Relaxed structures from a DFT study of N at the (20-21)[1-210] symmetric tilt grain boundary in hcp Ru

They can include metastable forms and reference structures, such as a clean host or a free molecule. Learned potentials proposed many of the starting structures, and made any amorphous part.

A periodic cell (NRu132), relaxed in r2SCAN with the first 18 atoms held:
133
Lattice="8.1123 0 0 -4.0562 8.8405 0 0 0 25.0707" pbc="T T T"
Ru 1.352 1.648 0
Ru 4.056 1.648 0
Ru 6.76 1.648 0
Ru -1.352 8.221 0
Ru 1.352 8.221 0
Ru 4.056 8.221 0
Ru -1.352 4.112 1.175
Ru 1.352 4.112 1.175
Ru 4.056 4.112 1.175
Ru -2.704 6.351 1.331
Ru 0 6.351 1.331
Ru 2.704 6.351 1.331
Ru -2.704 6.351 23.74
Ru 0 6.351 23.74
Ru 2.704 6.351 23.74
Ru -1.352 4.112 23.895
Ru 1.352 4.112 23.895
Ru 4.056 4.112 23.895
Ru 1.35 0.002 2.201
Ru 4.053 0.002 2.201
Ru 6.758 0.002 2.201
Ru 0 2.245 2.36
Ru 2.704 2.245 2.36
Ru 5.408 2.244 2.36
Ru -0.001 4.711 3.381
Ru 2.704 4.711 3.381
Ru 5.407 4.712 3.38
Ru -1.353 6.992 3.512
Ru 1.352 6.992 3.513
Ru 4.057 6.992 3.512
Ru -0.002 0.612 4.473
Ru 2.702 0.611 4.472
Ru 5.406 0.61 4.472
Ru 4.056 2.861 4.649
Ru 6.761 2.861 4.649
Ru 1.353 2.861 4.651
Ru -1.354 5.349 5.603
Ru 1.349 5.347 5.606
Ru 4.053 5.349 5.602
Ru -2.703 7.61 5.793
Ru 0 7.608 5.793
Ru 2.706 7.607 5.793
Ru 1.349 1.227 6.72
Ru 4.055 1.227 6.713
Ru 6.756 1.226 6.713
Ru -0.001 3.483 6.899
Ru 2.709 3.483 6.899
Ru 5.41 3.482 6.884
Ru -2.707 5.973 7.856
Ru -0.005 5.974 7.853
Ru 2.705 5.974 7.854
Ru -1.35 8.227 8.041
Ru 1.353 8.223 8.027
Ru 4.056 8.228 8.041
Ru -0.004 1.847 9.003
Ru 2.704 1.847 9.003
Ru 5.406 1.836 8.994
Ru -1.358 4.122 9.134
Ru 1.352 4.129 9.11
Ru 4.062 4.122 9.135
Ru -1.361 6.601 10.143
Ru 1.35 6.616 10.127
Ru 4.062 6.601 10.141
Ru -2.703 8.828 10.317
Ru -0.002 8.826 10.321
Ru 2.706 8.825 10.322
Ru 1.348 2.436 11.159
Ru 4.073 2.466 11.195
Ru 6.734 2.466 11.196
Ru -0.052 4.741 11.277
Ru 2.754 4.741 11.276
Ru 5.407 4.725 11.345
Ru -0.021 0.592 12.536
Ru 2.722 0.593 12.536
Ru 5.406 0.586 12.536
N 1.351 3.984 12.536
Ru -2.709 7.184 12.534
Ru -0.01 7.15 12.534
Ru 2.704 7.15 12.534
Ru 5.406 4.726 13.727
Ru -0.054 4.742 13.796
Ru 2.753 4.741 13.796
Ru 1.347 2.436 13.911
Ru 4.073 2.466 13.874
Ru 6.734 2.466 13.874
Ru 2.704 8.824 14.749
Ru -2.706 8.827 14.755
Ru -0.005 8.825 14.75
Ru -1.363 6.6 14.93
Ru 1.349 6.616 14.945
Ru 4.061 6.601 14.93
Ru -1.36 4.12 15.936
Ru 4.059 4.121 15.937
Ru 1.349 4.128 15.961
Ru -0.005 1.845 16.067
Ru 2.702 1.846 16.066
Ru 5.405 1.835 16.075
Ru -1.353 8.227 17.03
Ru 1.35 8.223 17.044
Ru 4.053 8.227 17.031
Ru -2.708 5.973 17.215
Ru -0.007 5.974 17.217
Ru 2.703 5.974 17.217
Ru -0.004 3.483 18.172
Ru 2.707 3.483 18.172
Ru 5.408 3.481 18.187
Ru 1.348 1.226 18.351
Ru 4.054 1.226 18.358
Ru 6.755 1.226 18.358
Ru -2.705 7.609 19.278
Ru -0.002 7.607 19.278
Ru 2.705 7.607 19.278
Ru -1.355 5.348 19.468
Ru 1.348 5.347 19.464
Ru 4.052 5.348 19.468
Ru 1.351 2.861 20.42
Ru 4.055 2.86 20.422
Ru 6.76 2.86 20.422
Ru -0.002 0.611 20.599
Ru 2.702 0.611 20.598
Ru 5.406 0.609 20.598
Ru -1.355 6.992 21.56
Ru 1.35 6.992 21.558
Ru 4.056 6.993 21.559
Ru -0.002 4.711 21.689
Ru 2.703 4.712 21.689
Ru 5.407 4.713 21.69
Ru 0 2.245 22.711
Ru 2.703 2.245 22.71
Ru 5.407 2.244 22.711
Ru 1.349 0.002 22.87
Ru 4.053 0.002 22.87
Ru 6.758 0.001 22.87

A periodic cell (NRu132), relaxed in r2SCAN with the first 18 atoms held:
133
Lattice="8.1123 0 0 -4.0562 8.8405 0 0 0 25.0707" pbc="T T T"
Ru 1.352 1.648 0
Ru 4.056 1.648 0
Ru 6.76 1.648 0
Ru -1.352 8.221 0
Ru 1.352 8.221 0
Ru 4.056 8.221 0
Ru -1.352 4.112 1.175
Ru 1.352 4.112 1.175
Ru 4.056 4.112 1.175
Ru -2.704 6.351 1.331
Ru 0 6.351 1.331
Ru 2.704 6.351 1.331
Ru -2.704 6.351 23.74
Ru 0 6.351 23.74
Ru 2.704 6.351 23.74
Ru -1.352 4.112 23.895
Ru 1.352 4.112 23.895
Ru 4.056 4.112 23.895
Ru 1.348 0.002 2.2
Ru 4.053 0.002 2.201
Ru 6.758 0.002 2.2
Ru 0 2.246 2.361
Ru 2.703 2.246 2.361
Ru 5.409 2.245 2.361
Ru -0.001 4.712 3.382
Ru 2.703 4.712 3.381
Ru 5.406 4.712 3.381
Ru -1.354 6.992 3.513
Ru 1.351 6.992 3.513
Ru 4.055 6.993 3.511
Ru -0.003 0.611 4.473
Ru 2.702 0.612 4.472
Ru 5.404 0.612 4.472
Ru 4.056 2.861 4.646
Ru 1.352 2.861 4.652
Ru 6.76 2.862 4.652
Ru -1.356 5.35 5.606
Ru 1.349 5.349 5.606
Ru 4.052 5.35 5.603
Ru -2.704 7.609 5.794
Ru 0 7.607 5.791
Ru 2.704 7.61 5.794
Ru 1.347 1.23 6.72
Ru 4.052 1.228 6.708
Ru 6.758 1.23 6.72
Ru 0.001 3.484 6.903
Ru 2.706 3.487 6.901
Ru 5.407 3.487 6.901
Ru -2.71 5.976 7.859
Ru -0.003 5.971 7.856
Ru 2.702 5.976 7.859
Ru -1.35 8.226 8.033
Ru 1.349 8.226 8.033
Ru 4.056 8.227 8.041
Ru -0.003 1.837 8.988
Ru 2.71 1.845 8.992
Ru 5.396 1.845 8.993
Ru -1.363 4.128 9.13
Ru 1.358 4.128 9.13
Ru 4.054 4.121 9.132
Ru -1.375 6.602 10.129
Ru 1.369 6.603 10.128
Ru 4.053 6.593 10.158
Ru -2.699 8.832 10.31
Ru -0.001 8.824 10.322
Ru 2.699 8.831 10.31
Ru 1.367 2.453 11.197
Ru 4.05 2.478 11.194
Ru 6.734 2.453 11.197
Ru 2.716 4.735 11.349
Ru 5.392 4.735 11.35
Ru -0.002 4.793 11.276
Ru -0.001 0.536 12.536
Ru 2.723 0.58 12.537
Ru 5.385 0.579 12.536
N -0.003 3.214 12.535
Ru -0.006 7.138 12.535
Ru -2.703 7.17 12.535
Ru 2.694 7.171 12.535
Ru 2.718 4.736 13.722
Ru 5.393 4.735 13.722
Ru -0.001 4.792 13.796
Ru 1.368 2.452 13.874
Ru 4.052 2.478 13.876
Ru 6.735 2.453 13.873
Ru -0.001 8.824 14.749
Ru -2.7 8.832 14.762
Ru 2.698 8.831 14.761
Ru -1.373 6.602 14.943
Ru 1.37 6.602 14.942
Ru 4.054 6.593 14.913
Ru -1.362 4.128 15.941
Ru 1.36 4.127 15.941
Ru 4.055 4.12 15.94
Ru -0.002 1.837 16.082
Ru 2.711 1.844 16.077
Ru 5.398 1.845 16.078
Ru -1.351 8.226 17.038
Ru 1.349 8.226 17.038
Ru 4.055 8.227 17.03
Ru -2.708 5.976 17.211
Ru -0.002 5.971 17.215
Ru 2.703 5.976 17.211
Ru 0 3.484 18.168
Ru 2.706 3.487 18.171
Ru 5.407 3.487 18.171
Ru 1.347 1.229 18.35
Ru 4.053 1.227 18.362
Ru 6.759 1.23 18.35
Ru -2.704 7.61 19.277
Ru 0.001 7.608 19.28
Ru 2.704 7.609 19.277
Ru -1.355 5.349 19.464
Ru 1.349 5.349 19.464
Ru 4.053 5.35 19.467
Ru 1.352 2.861 20.419
Ru 4.056 2.861 20.425
Ru 6.76 2.861 20.418
Ru -0.001 0.611 20.597
Ru 2.704 0.612 20.598
Ru 5.406 0.612 20.598
Ru -1.354 6.993 21.558
Ru 1.352 6.993 21.558
Ru 4.055 6.994 21.56
Ru -0.001 4.713 21.687
Ru 2.704 4.712 21.689
Ru 5.407 4.712 21.689
Ru -0.001 2.246 22.709
Ru 2.703 2.246 22.709
Ru 5.408 2.245 22.71
Ru 1.349 0.003 22.87
Ru 4.054 0.002 22.87
Ru 6.759 0.002 22.871

A periodic cell (NRu132), relaxed in r2SCAN with the first 18 atoms held:
133
Lattice="8.1123 0 0 -4.0562 8.8405 0 0 0 25.0707" pbc="T T T"
Ru 1.352 1.648 0
Ru 4.056 1.648 0
Ru 6.76 1.648 0
Ru -1.352 8.221 0
Ru 1.352 8.221 0
Ru 4.056 8.221 0
Ru -1.352 4.112 1.175
Ru 1.352 4.112 1.175
Ru 4.056 4.112 1.175
Ru -2.704 6.351 1.331
Ru 0 6.351 1.331
Ru 2.704 6.351 1.331
Ru -2.704 6.351 23.74
Ru 0 6.351 23.74
Ru 2.704 6.351 23.74
Ru -1.352 4.112 23.895
Ru 1.352 4.112 23.895
Ru 4.056 4.112 23.895
Ru 1.349 0.003 2.2
Ru 4.053 0.003 2.2
Ru 6.757 0.002 2.2
Ru 0 2.246 2.359
Ru 2.703 2.246 2.36
Ru 5.408 2.246 2.36
Ru -0.002 4.713 3.38
Ru 2.703 4.713 3.38
Ru 5.407 4.713 3.379
Ru -1.353 6.993 3.511
Ru 1.351 6.993 3.512
Ru 4.055 6.993 3.511
Ru -0.003 0.613 4.472
Ru 2.7 0.613 4.471
Ru 5.405 0.611 4.47
Ru 1.352 2.864 4.65
Ru 4.056 2.861 4.647
Ru 6.76 2.861 4.647
Ru -1.357 5.35 5.598
Ru 4.053 5.35 5.598
Ru 1.348 5.35 5.603
Ru -2.704 7.611 5.792
Ru -0.001 7.61 5.791
Ru 2.706 7.61 5.791
Ru 1.348 1.23 6.717
Ru 4.052 1.229 6.714
Ru 6.757 1.229 6.714
Ru 0 3.487 6.898
Ru 2.705 3.487 6.898
Ru 5.409 3.484 6.888
Ru -2.708 5.979 7.852
Ru -0.003 5.976 7.855
Ru 2.701 5.976 7.855
Ru -1.355 8.232 8.035
Ru 1.351 8.237 8.028
Ru 4.058 8.233 8.035
Ru -0.007 1.844 9
Ru 2.704 1.844 9
Ru 5.405 1.849 9.004
Ru -1.362 4.121 9.123
Ru 1.35 4.111 9.119
Ru 4.063 4.121 9.123
Ru -1.375 6.598 10.13
Ru 1.349 6.631 10.067
Ru 4.073 6.598 10.129
Ru 4.053 0 10.319
Ru 6.762 0 10.319
Ru -2.705 8.836 10.318
Ru 1.347 2.464 11.194
Ru 4.049 2.484 11.204
Ru 6.756 2.484 11.204
Ru -0.036 4.722 11.283
Ru 2.735 4.722 11.282
Ru 5.406 4.724 11.345
Ru 0.004 0.617 12.535
Ru 2.697 0.616 12.536
Ru 5.406 0.611 12.536
N 1.35 5.563 12.535
Ru -0.017 7.134 12.535
Ru 2.712 7.135 12.536
Ru -2.709 7.179 12.534
Ru 5.407 4.727 13.726
Ru -0.035 4.723 13.79
Ru 2.736 4.724 13.789
Ru 1.349 2.465 13.876
Ru 4.051 2.485 13.865
Ru 6.759 2.485 13.866
Ru 4.052 0.001 14.752
Ru 6.762 0.001 14.752
Ru -2.705 8.838 14.753
Ru -1.374 6.598 14.943
Ru 4.074 6.599 14.942
Ru 1.35 6.633 15.003
Ru -1.362 4.121 15.947
Ru 4.063 4.121 15.947
Ru 1.351 4.111 15.952
Ru -0.005 1.844 16.07
Ru 2.705 1.844 16.07
Ru 5.406 1.849 16.066
Ru -1.355 8.233 17.037
Ru 1.351 8.238 17.043
Ru 4.058 8.234 17.037
Ru -2.706 5.98 17.219
Ru -0.003 5.977 17.215
Ru 2.702 5.977 17.215
Ru 0 3.488 18.173
Ru 2.705 3.488 18.173
Ru 5.409 3.485 18.183
Ru 1.35 1.231 18.354
Ru 4.054 1.23 18.356
Ru 6.758 1.23 18.356
Ru -2.704 7.612 19.279
Ru -0.001 7.611 19.28
Ru 2.706 7.611 19.28
Ru -1.356 5.35 19.472
Ru 1.349 5.351 19.467
Ru 4.055 5.35 19.472
Ru 1.352 2.864 20.421
Ru 4.057 2.862 20.424
Ru 6.761 2.861 20.424
Ru -0.001 0.613 20.599
Ru 2.702 0.613 20.599
Ru 5.407 0.611 20.6
Ru -1.353 6.994 21.561
Ru 1.351 6.994 21.559
Ru 4.055 6.994 21.56
Ru -0.001 4.714 21.69
Ru 2.704 4.713 21.69
Ru 5.407 4.714 21.691
Ru 0 2.246 22.711
Ru 2.703 2.246 22.711
Ru 5.408 2.246 22.711
Ru 1.35 0.003 22.871
Ru 4.054 0.003 22.871
Ru 6.758 0.003 22.87

A periodic cell (NRu132), relaxed in r2SCAN with the first 18 atoms held:
133
Lattice="8.1123 0 0 -4.0562 8.8405 0 0 0 25.0707" pbc="T T T"
Ru 1.352 1.648 0
Ru 4.056 1.648 0
Ru 6.76 1.648 0
Ru -1.352 8.221 0
Ru 1.352 8.221 0
Ru 4.056 8.221 0
Ru -1.352 4.112 1.175
Ru 1.352 4.112 1.175
Ru 4.056 4.112 1.175
Ru -2.704 6.351 1.331
Ru 0 6.351 1.331
Ru 2.704 6.351 1.331
Ru -2.704 6.351 23.74
Ru 0 6.351 23.74
Ru 2.704 6.351 23.74
Ru -1.352 4.112 23.895
Ru 1.352 4.112 23.895
Ru 4.056 4.112 23.895
Ru 1.349 0.003 2.198
Ru 4.054 0.003 2.199
Ru 6.758 0.003 2.199
Ru 0.001 2.245 2.36
Ru 2.704 2.245 2.36
Ru 5.409 2.245 2.358
Ru -0.002 4.712 3.378
Ru 2.704 4.712 3.378
Ru 5.407 4.713 3.377
Ru -1.354 6.995 3.507
Ru 1.351 6.993 3.509
Ru 4.056 6.995 3.508
Ru -0.002 0.613 4.47
Ru 2.701 0.612 4.471
Ru 5.405 0.614 4.47
Ru 4.057 2.861 4.645
Ru 6.76 2.862 4.645
Ru 1.352 2.863 4.65
Ru -1.36 5.347 5.59
Ru 1.349 5.349 5.597
Ru 4.058 5.347 5.59
Ru -2.704 7.607 5.793
Ru -0.001 7.61 5.786
Ru 2.707 7.61 5.786
Ru 1.349 1.232 6.72
Ru 4.046 1.236 6.709
Ru 6.764 1.237 6.71
Ru -0.002 3.488 6.898
Ru 2.709 3.487 6.899
Ru 5.409 3.487 6.9
Ru -0.008 5.966 7.845
Ru 2.706 5.966 7.844
Ru -2.707 5.975 7.861
Ru -1.355 8.235 8.031
Ru 4.058 8.236 8.031
Ru 1.351 8.254 8
Ru -0.008 1.833 9.007
Ru 2.706 1.833 9.006
Ru 5.405 1.842 9.011
Ru -1.356 4.118 9.143
Ru 1.351 4.087 9.109
Ru 4.057 4.119 9.143
Ru 1.349 6.59 9.942
Ru -1.394 6.596 10.123
Ru 4.092 6.597 10.123
Ru 4.057 0.002 10.32
Ru 6.757 0.002 10.321
Ru -2.705 8.835 10.322
Ru 1.347 2.487 11.191
Ru 4.054 2.475 11.214
Ru 6.752 2.474 11.214
Ru -0.023 4.723 11.345
Ru 2.724 4.724 11.345
Ru 5.406 4.727 11.349
N 1.347 6.231 11.815
Ru 0.005 0.631 12.542
Ru 2.696 0.631 12.542
Ru -2.709 7.186 12.476
Ru 5.405 0.619 12.556
Ru -0.094 7.178 12.706
Ru 2.787 7.18 12.707
Ru 5.406 4.732 13.721
Ru -0.02 4.704 13.787
Ru 2.72 4.704 13.787
Ru 1.347 2.481 13.874
Ru 4.057 2.479 13.879
Ru 6.751 2.479 13.879
Ru 1.349 0.003 14.761
Ru -0.007 8.829 14.772
Ru 2.707 8.829 14.772
Ru -1.361 6.587 14.966
Ru 1.349 6.587 14.967
Ru 4.058 6.587 14.965
Ru -1.359 4.118 15.945
Ru 4.058 4.118 15.944
Ru 1.349 4.119 15.95
Ru -0.002 1.842 16.073
Ru 2.7 1.843 16.073
Ru 5.405 1.858 16.084
Ru -1.357 8.229 17.047
Ru 1.35 8.232 17.041
Ru 4.058 8.229 17.046
Ru -2.708 5.968 17.232
Ru -0.01 5.973 17.222
Ru 2.707 5.974 17.222
Ru -0.002 3.485 18.177
Ru 2.705 3.485 18.176
Ru 5.408 3.484 18.183
Ru 1.349 1.231 18.358
Ru 4.053 1.229 18.358
Ru 6.756 1.228 18.358
Ru -2.705 7.612 19.287
Ru -0.001 7.61 19.285
Ru 2.703 7.61 19.285
Ru 4.051 5.35 19.475
Ru -1.355 5.35 19.475
Ru 1.348 5.351 19.473
Ru 1.351 2.862 20.424
Ru 4.055 2.86 20.426
Ru 6.76 2.86 20.425
Ru -0.002 0.612 20.603
Ru 2.701 0.612 20.602
Ru 5.406 0.612 20.602
Ru -1.353 6.994 21.563
Ru 1.35 6.994 21.562
Ru 4.054 6.994 21.563
Ru -0.001 4.712 21.691
Ru 2.703 4.713 21.691
Ru 5.407 4.712 21.693
Ru -0.001 2.246 22.712
Ru 2.703 2.247 22.712
Ru 5.407 2.245 22.713
Ru 1.35 0.003 22.872
Ru 4.054 0.003 22.872
Ru 6.757 0.003 22.872

A periodic cell (NRu132), relaxed in r2SCAN with the first 18 atoms held:
133
Lattice="8.1123 0 0 -4.0562 8.8405 0 0 0 25.0707" pbc="T T T"
Ru 1.352 1.648 0
Ru 4.056 1.648 0
Ru 6.76 1.648 0
Ru -1.352 8.221 0
Ru 1.352 8.221 0
Ru 4.056 8.221 0
Ru -1.352 4.112 1.175
Ru 1.352 4.112 1.175
Ru 4.056 4.112 1.175
Ru -2.704 6.351 1.331
Ru 0 6.351 1.331
Ru 2.704 6.351 1.331
Ru -2.704 6.351 23.74
Ru 0 6.351 23.74
Ru 2.704 6.351 23.74
Ru -1.352 4.112 23.895
Ru 1.352 4.112 23.895
Ru 4.056 4.112 23.895
Ru 1.349 0.003 2.199
Ru 4.053 0.002 2.199
Ru 6.757 0.002 2.199
Ru 0 2.245 2.36
Ru 2.704 2.245 2.359
Ru 5.408 2.245 2.359
Ru -0.001 4.71 3.379
Ru 2.703 4.71 3.379
Ru 5.407 4.71 3.378
Ru -1.354 6.991 3.508
Ru 1.351 6.991 3.51
Ru 4.056 6.992 3.508
Ru -0.002 0.609 4.469
Ru 2.701 0.609 4.469
Ru 5.406 0.609 4.47
Ru 1.352 2.859 4.648
Ru 4.056 2.857 4.646
Ru 6.761 2.857 4.646
Ru -1.361 5.344 5.591
Ru 1.349 5.344 5.598
Ru 4.058 5.345 5.592
Ru -2.703 7.603 5.782
Ru -0.004 7.607 5.786
Ru 2.709 7.607 5.786
Ru 1.349 1.221 6.718
Ru 4.05 1.228 6.71
Ru 6.76 1.229 6.71
Ru 0 3.482 6.9
Ru 2.707 3.481 6.901
Ru 5.409 3.485 6.899
Ru -0.002 5.966 7.849
Ru 2.701 5.966 7.848
Ru -2.706 5.97 7.854
Ru -1.348 8.228 8.042
Ru 1.352 8.238 7.991
Ru 4.053 8.227 8.042
Ru -0.005 1.846 8.998
Ru 2.703 1.847 8.996
Ru 5.406 1.852 8.995
Ru -1.355 4.112 9.133
Ru 1.351 4.1 9.125
Ru 4.058 4.112 9.133
Ru 1.351 6.523 9.986
Ru -1.389 6.56 10.134
Ru 4.088 6.559 10.135
Ru 4.023 0.005 10.284
Ru 6.794 0.006 10.284
Ru -2.704 8.823 10.316
Ru 1.348 2.49 11.193
Ru 4.044 2.486 11.203
Ru 6.763 2.486 11.203
Ru -0.005 4.713 11.362
Ru 2.707 4.713 11.364
Ru 5.407 4.703 11.376
N 1.342 7.735 11.538
Ru 0.046 0.638 12.544
Ru 2.654 0.639 12.545
Ru -2.71 7.193 12.48
Ru 5.405 0.659 12.581
Ru -0.126 7.128 12.648
Ru 2.815 7.132 12.648
Ru -0.007 4.742 13.746
Ru 2.706 4.743 13.746
Ru 5.405 4.744 13.735
Ru 1.348 2.492 13.873
Ru 4.045 2.491 13.875
Ru 6.763 2.49 13.875
Ru 1.35 0.002 14.761
Ru 4.045 0.007 14.783
Ru 6.769 0.006 14.783
Ru -1.357 6.594 14.985
Ru 1.35 6.59 14.971
Ru 4.057 6.594 14.983
Ru -1.356 4.12 15.942
Ru 1.35 4.126 15.94
Ru 4.055 4.119 15.943
Ru -0.003 1.851 16.075
Ru 2.702 1.851 16.075
Ru 5.406 1.853 16.074
Ru 1.35 8.238 17.043
Ru -1.355 8.237 17.053
Ru 4.056 8.238 17.052
Ru -2.707 5.979 17.229
Ru -0.005 5.981 17.216
Ru 2.703 5.981 17.216
Ru 0 3.493 18.172
Ru 2.704 3.494 18.172
Ru 5.408 3.49 18.175
Ru 1.349 1.237 18.359
Ru 4.052 1.237 18.357
Ru 6.757 1.236 18.357
Ru -2.704 7.615 19.29
Ru 0 7.614 19.285
Ru 2.704 7.614 19.285
Ru -1.356 5.354 19.474
Ru 1.349 5.353 19.475
Ru 4.053 5.354 19.475
Ru 1.352 2.866 20.426
Ru 4.056 2.866 20.424
Ru 6.76 2.866 20.423
Ru -0.002 0.616 20.602
Ru 2.703 0.616 20.602
Ru 5.407 0.616 20.602
Ru -1.353 6.996 21.563
Ru 1.351 6.997 21.563
Ru 4.055 6.997 21.563
Ru 0 4.715 21.691
Ru 2.702 4.716 21.691
Ru 5.407 4.714 21.692
Ru -0.001 2.248 22.711
Ru 2.703 2.247 22.711
Ru 5.407 2.248 22.711
Ru 1.35 0.005 22.873
Ru 4.054 0.005 22.872
Ru 6.758 0.005 22.873

A periodic cell (NRu132), relaxed in r2SCAN with the first 18 atoms held:
133
Lattice="8.1123 0 0 -4.0562 8.8405 0 0 0 25.0707" pbc="T T T"
Ru 1.352 1.648 0
Ru 4.056 1.648 0
Ru 6.76 1.648 0
Ru -1.352 8.221 0
Ru 1.352 8.221 0
Ru 4.056 8.221 0
Ru -1.352 4.112 1.175
Ru 1.352 4.112 1.175
Ru 4.056 4.112 1.175
Ru -2.704 6.351 1.331
Ru 0 6.351 1.331
Ru 2.704 6.351 1.331
Ru -2.704 6.351 23.74
Ru 0 6.351 23.74
Ru 2.704 6.351 23.74
Ru -1.352 4.112 23.895
Ru 1.352 4.112 23.895
Ru 4.056 4.112 23.895
Ru 1.35 0.002 2.2
Ru 6.757 0.002 2.199
Ru -0.002 8.839 2.202
Ru 0 2.246 2.363
Ru 2.704 2.244 2.361
Ru 5.408 2.243 2.361
Ru -0.001 4.709 3.38
Ru 2.709 4.707 3.376
Ru 5.402 4.707 3.376
Ru -1.358 6.992 3.513
Ru 1.356 6.992 3.514
Ru 4.056 6.989 3.502
Ru -0.003 0.607 4.475
Ru 2.699 0.616 4.468
Ru 5.408 0.617 4.468
Ru 1.353 2.863 4.652
Ru 4.056 2.862 4.651
Ru 6.76 2.862 4.652
Ru -1.354 5.349 5.612
Ru 1.346 5.349 5.611
Ru 4.052 5.345 5.606
Ru -2.702 7.612 5.808
Ru 0 7.62 5.752
Ru 2.702 7.612 5.808
Ru 1.345 1.239 6.716
Ru 4.054 1.237 6.716
Ru 6.763 1.239 6.716
Ru 0 3.466 6.91
Ru 2.707 3.477 6.919
Ru 5.406 3.476 6.919
Ru -0.003 5.903 7.752
Ru 2.737 5.945 7.864
Ru 5.37 5.945 7.862
Ru -1.424 8.235 8.003
Ru 1.425 8.235 8.004
Ru 4.057 8.221 8.052
Ru -0.003 1.857 9.011
Ru 2.696 1.854 9.02
Ru 5.412 1.854 9.02
N -0.002 7.321 9.149
Ru -1.356 4.116 9.161
Ru 1.354 4.117 9.161
Ru 4.055 4.112 9.161
Ru 4.054 6.574 10.199
Ru -1.462 6.576 10.283
Ru 1.458 6.576 10.284
Ru 1.315 0.018 10.354
Ru 4.056 0.033 10.432
Ru 6.798 0.017 10.355
Ru 1.344 2.484 11.219
Ru 4.052 2.478 11.21
Ru 6.759 2.484 11.219
Ru -0.001 4.695 11.401
Ru 2.704 4.688 11.415
Ru 5.405 4.689 11.415
Ru -0.001 0.622 12.566
Ru 2.709 0.612 12.559
Ru 5.401 0.612 12.559
Ru -2.714 7.192 12.551
Ru -0.004 7.186 12.625
Ru 2.707 7.191 12.552
Ru 0 4.723 13.746
Ru 2.703 4.729 13.749
Ru 5.408 4.729 13.749
Ru 1.353 2.486 13.883
Ru 4.053 2.489 13.884
Ru 6.754 2.485 13.884
Ru 1.349 -0.001 14.771
Ru 4.056 -0.001 14.774
Ru 2.707 8.839 14.772
Ru -1.351 6.598 14.932
Ru 1.348 6.598 14.932
Ru 4.055 6.594 14.936
Ru -1.352 4.125 15.946
Ru 1.351 4.125 15.946
Ru 4.056 4.122 15.947
Ru -0.001 1.848 16.072
Ru 2.702 1.849 16.076
Ru 5.407 1.849 16.076
Ru -1.354 8.229 17.038
Ru 1.352 8.229 17.038
Ru 4.056 8.228 17.039
Ru -2.707 5.977 17.216
Ru -0.002 5.979 17.214
Ru 2.704 5.976 17.216
Ru 0.001 3.489 18.17
Ru 2.705 3.488 18.172
Ru 5.41 3.489 18.172
Ru 1.35 1.231 18.355
Ru 4.054 1.231 18.355
Ru 6.757 1.231 18.355
Ru -2.703 7.612 19.282
Ru 0.001 7.612 19.281
Ru 2.704 7.612 19.281
Ru -1.355 5.353 19.467
Ru 1.349 5.353 19.467
Ru 4.053 5.353 19.466
Ru 1.352 2.863 20.422
Ru 4.056 2.863 20.422
Ru 6.761 2.863 20.422
Ru -0.001 0.614 20.599
Ru 2.703 0.614 20.599
Ru 5.407 0.614 20.599
Ru -1.352 6.994 21.561
Ru 1.351 6.994 21.56
Ru 4.055 6.995 21.558
Ru -0.001 4.714 21.689
Ru 2.704 4.714 21.689
Ru 5.407 4.714 21.688
Ru 0 2.246 22.711
Ru 2.704 2.246 22.71
Ru 5.408 2.246 22.71
Ru 1.35 0.002 22.871
Ru 4.054 0.003 22.872
Ru 6.758 0.003 22.871
